Relaxed structures: Hg0.4375Zn0.5625Te/Zn0.125Cd0.875Se0.375Te0.625 on CdTe(001)

Each layer is strained to the substrate's lattice, and an alloy is one quasirandom cell.

A superlattice of the two layers (Cd20Hg10Se7Te41Zn18), relaxed in r2SCAN:
96
Lattice="9.232 0 0 0 9.232 0 0 0 35.9126" pbc="T T T"
Hg 9.188 0.012 0.816
Zn 4.632 4.614 0.818
Hg 9.223 4.607 0.75
Zn 4.642 9.23 0.898
Te 6.834 4.6 2.315
Te 2.411 4.696 2.259
Te 2.389 9.14 2.315
Te 6.841 0.013 2.407
Zn 2.368 6.898 3.735
Zn 6.894 6.892 3.735
Hg 2.366 2.319 3.817
Zn 6.892 2.337 3.778
Te 0.007 6.806 5.061
Te 9.115 2.406 5.219
Te 4.63 6.916 5.197
Te 4.756 2.308 5.35
Zn 9.191 4.654 6.634
Zn 4.649 4.655 6.654
Zn 4.649 9.186 6.656
Hg 9.169 9.166 6.654
Te 2.31 4.617 7.967
Te 2.414 0.003 8.068
Te 6.912 4.74 8.092
Te 6.793 9.12 8.206
Hg 2.39 2.35 9.659
Hg 6.864 2.357 9.655
Hg 2.393 6.891 9.657
Zn 6.855 6.895 9.656
Te 9.117 6.915 11.044
Te 0.005 2.313 11.188
Te 4.74 6.895 11.264
Te 4.623 2.328 11.388
Zn 4.648 4.651 12.747
Hg 9.14 4.666 12.748
Zn 4.644 9.192 12.69
Hg 9.155 9.178 12.727
Te 2.417 9.104 14.124
Te 2.404 4.745 14.151
Te 6.778 4.62 14.341
Te 6.772 9.226 14.281
Hg 2.407 2.305 15.608
Zn 2.393 6.93 15.645
Zn 6.824 2.281 15.705
Zn 6.831 6.949 15.707
Te 0.014 6.946 16.924
Te 9.142 2.286 16.991
Te 4.584 6.94 17.208
Te 4.687 2.292 17.284
Cd 9.208 4.636 18.539
Zn 4.604 4.634 18.612
Cd 0.07 9.214 18.604
Zn 4.534 9.214 18.671
Se 2.406 0.011 19.984
Te 2.379 4.603 20.047
Te 6.823 4.624 20.077
Te 6.829 9.223 20.06
Cd 2.34 7.041 21.517
Cd 2.341 2.186 21.564
Cd 6.899 2.298 21.69
Cd 6.903 6.932 21.694
Te 0.042 2.27 23.229
Te 0.055 6.965 23.186
Te 4.563 6.962 23.241
Te 4.575 2.273 23.288
Cd 0.112 4.638 24.786
Cd 4.505 4.639 24.814
Cd 0.005 9.211 24.903
Cd 4.609 9.209 24.925
Se 2.306 4.663 26.315
Te 6.925 4.657 26.293
Se 2.308 9.19 26.302
Se 6.922 9.182 26.294
Cd 2.355 2.305 27.604
Cd 6.876 2.204 27.717
Cd 2.342 6.936 27.768
Cd 6.885 7.019 27.871
Te 0.038 2.277 29.186
Se 0.034 6.965 29.155
Te 4.574 2.288 29.317
Se 4.576 6.963 29.291
Zn 4.593 4.756 30.539
Cd 0.013 4.726 30.593
Zn 4.515 9.121 30.624
Cd 0.138 9.131 30.699
Te 6.788 4.647 32.016
Te 6.802 9.202 31.995
Te 2.443 4.656 32.064
Se 2.48 9.189 32.054
Cd 2.447 2.208 33.537
Cd 6.821 2.293 33.601
Cd 6.838 6.938 33.647
Cd 2.456 7.021 33.623
Te 0.03 2.284 35.036
Te 0.027 6.951 35.073
Te 4.613 2.28 35.372
Te 4.646 6.948 35.398
